Relaxed structures: P-3m1 Ta2C(0001) on Fm-3m TiC(100)

8 cells of Ta2C(0001) on 7 of TiC(100), with [11-20] along [011]; the film is strained by −0.4% and −1.4% in the plane and +0.7% along its normal. The learned potential PET-MAD placed the film on the substrate, for up to three pairs of terminations. DFT then relaxed up to 6 Å on each side of the interface, with the rest of the substrate held and the rest of the film rigid, and the same atoms of each slab alone.

The strained slab of P-3m1 Ta2C(0001) alone (24 C and 48 Ta atoms), relaxed in r2SCAN+rVV10:
72
Lattice="3.0589 0 0 0 21.4123 0 0 0 25.6" pbc="T T F"
Ta 1.529 1.53 6.59
Ta 3.058 4.206 6.59
Ta 1.529 6.883 6.59
Ta 3.058 9.559 6.59
Ta 1.529 12.236 6.59
Ta 3.059 14.912 6.59
Ta 1.529 17.589 6.59
Ta 3.058 20.265 6.59
C 3.058 0.64 7.825
C 1.529 3.316 7.825
C 3.059 5.993 7.825
C 1.529 8.669 7.825
C 3.058 11.346 7.825
C 1.529 14.022 7.825
C 3.058 16.699 7.825
C 1.529 19.375 7.825
Ta 3.059 2.425 9.073
Ta 1.529 5.102 9.073
Ta 3.058 7.778 9.073
Ta 1.529 10.455 9.073
Ta 3.058 13.132 9.073
Ta 1.529 15.808 9.073
Ta 3.058 18.485 9.073
Ta 1.529 21.161 9.073
Ta 1.529 1.504 11.536
Ta 0 4.18 11.536
Ta 1.529 6.857 11.536
Ta 0 9.534 11.536
Ta 1.529 12.21 11.536
Ta 0 14.887 11.536
Ta 1.529 17.563 11.536
Ta 0 20.24 11.536
C 3.058 0.612 12.8
C 1.529 3.289 12.8
C 3.058 5.965 12.8
C 1.529 8.642 12.8
C 3.058 11.318 12.8
C 1.529 13.995 12.8
C 3.058 16.672 12.8
C 1.529 19.348 12.8
Ta 0.001 2.396 14.066
Ta 1.531 5.073 14.066
Ta 0.001 7.749 14.066
Ta 1.531 10.426 14.066
Ta 0.001 13.102 14.066
Ta 1.531 15.779 14.066
Ta 0.001 18.455 14.066
Ta 1.531 21.132 14.066
Ta 1.532 1.499 16.486
Ta 0.003 4.175 16.486
Ta 1.532 6.852 16.486
Ta 0.003 9.528 16.486
Ta 1.532 12.205 16.486
Ta 0.003 14.881 16.486
Ta 1.532 17.558 16.486
Ta 0.003 20.235 16.486
C 0.004 0.607 17.75
C 1.533 3.284 17.75
C 0.004 5.96 17.75
C 1.533 8.637 17.75
C 0.004 11.313 17.75
C 1.533 13.99 17.75
C 0.004 16.667 17.75
C 1.533 19.343 17.75
Ta 0.004 2.392 19.031
Ta 1.533 5.068 19.031
Ta 0.004 7.745 19.031
Ta 1.533 10.421 19.031
Ta 0.004 13.098 19.031
Ta 1.533 15.775 19.031
Ta 0.004 18.451 19.031
Ta 1.533 21.128 19.031
